Relaxed point defects in NiRuS4 (P21/c)

Each is one defect in a periodic cell, named by the atoms that it adds and removes. Nearby atoms may have rearranged, and its site needn't be the most stable one. Unless it was free, the lattice is the bulk crystal's, which may come from another functional.

One interstitial H atom (HNi16Ru16S64, net moment 1 μB), relaxed in r2SCAN with the lattice free:
97
Lattice="-0.0288 -0.0029 11.3263 -11.3666 0.0144 -0.0975 -17.1075 -11.3083 28.1725" pbc="T T T"
S -12.003 -0.601 2.135
S -6.317 -0.596 2.188
Ru -8.533 -0.003 2.756
Ru -2.851 -0.007 2.803
Ni -11.376 -0.007 5.563
S -9.129 -0.629 6.219
S -3.453 -0.64 6.269
S -12.015 -0.601 7.799
S -6.333 -0.596 7.847
Ni -11.399 -2.83 8.394
Ni -5.714 -2.833 8.444
Ru -8.547 -0.002 8.42
Ru -2.864 -0.01 8.468
S -9.146 -2.203 9.056
S -3.474 -2.203 9.094
S -12.037 -2.226 10.629
S -6.352 -2.238 10.689
Ru -14.272 -2.81 11.195
Ni -11.398 -0.004 11.227
Ru -8.567 -2.847 11.26
Ni -5.718 0 11.275
S -10.805 -3.454 11.801
S -16.465 -3.407 11.772
S -9.154 -0.641 11.885
S -3.471 -0.627 11.931
S -13.663 -3.452 13.393
S -7.958 -3.459 13.463
Ni -11.406 -2.837 14.05
Ni -5.717 -2.828 14.112
S -10.762 -5.07 14.629
S -16.43 -5.044 14.623
S -9.152 -2.206 14.719
S -3.471 -2.209 14.761
S -13.65 -5.027 16.225
S -7.97 -5.029 16.312
S -12.034 -2.242 16.294
S -6.352 -2.239 16.352
Ni -17.084 -5.654 16.85
Ni -11.407 -5.66 16.883
Ru -14.254 -2.828 16.863
Ru -8.57 -2.832 16.921
S -16.471 -3.415 17.435
S -20.529 -6.283 17.461
S -14.838 -6.292 17.483
S -10.788 -3.429 17.481
S -17.734 -6.258 19.082
S -12.055 -6.253 19.115
S -13.681 -3.458 19.061
S -7.993 -3.466 19.123
Ru -19.949 -5.663 19.665
Ru -14.286 -5.656 19.677
S -20.514 -7.855 20.295
S -14.843 -7.861 20.324
S -16.479 -5.057 20.256
S -10.817 -5.066 20.33
S -17.685 -7.919 21.905
S -13.758 -5.001 21.87
S -7.936 -5.021 21.931
S -12.037 -7.854 21.956
Ru -19.878 -8.503 22.485
Ru -14.249 -8.489 22.528
Ni -17.079 -5.654 22.505
Ni -11.671 -5.562 22.453
H -10.23 -6.007 22.826
S -22.146 -9.039 23.046
S -16.45 -9.095 23.101
S -20.231 -6.37 23.198
S -14.883 -6.292 23.162
S -25.03 -9.105 24.63
S -19.325 -9.133 24.696
S -12.051 -6.246 24.745
S -17.691 -6.255 24.775
Ni -22.781 -8.467 25.274
Ni -17.086 -8.494 25.348
Ru -19.896 -5.659 25.341
Ru -14.264 -5.653 25.358
S -20.518 -7.858 25.954
S -14.846 -7.861 25.991
S -25.044 -10.683 27.466
S -19.361 -10.682 27.516
S -17.731 -7.895 27.584
S -12.051 -7.898 27.615
Ru -19.951 -8.484 28.149
Ru -14.268 -8.496 28.188
S -22.172 -9.07 28.709
S -16.483 -9.087 28.762
S -25.052 -9.109 30.293
S -19.366 -9.118 30.346
Ni -22.81 -8.474 30.954
Ni -17.112 -8.5 30.997
S -22.174 -10.706 31.548
S -16.489 -10.73 31.594
S -25.05 -10.674 33.127
S -19.37 -10.709 33.171
Ni -22.806 -11.301 33.785
S -22.187 -10.71 37.208
S -16.502 -10.729 37.261
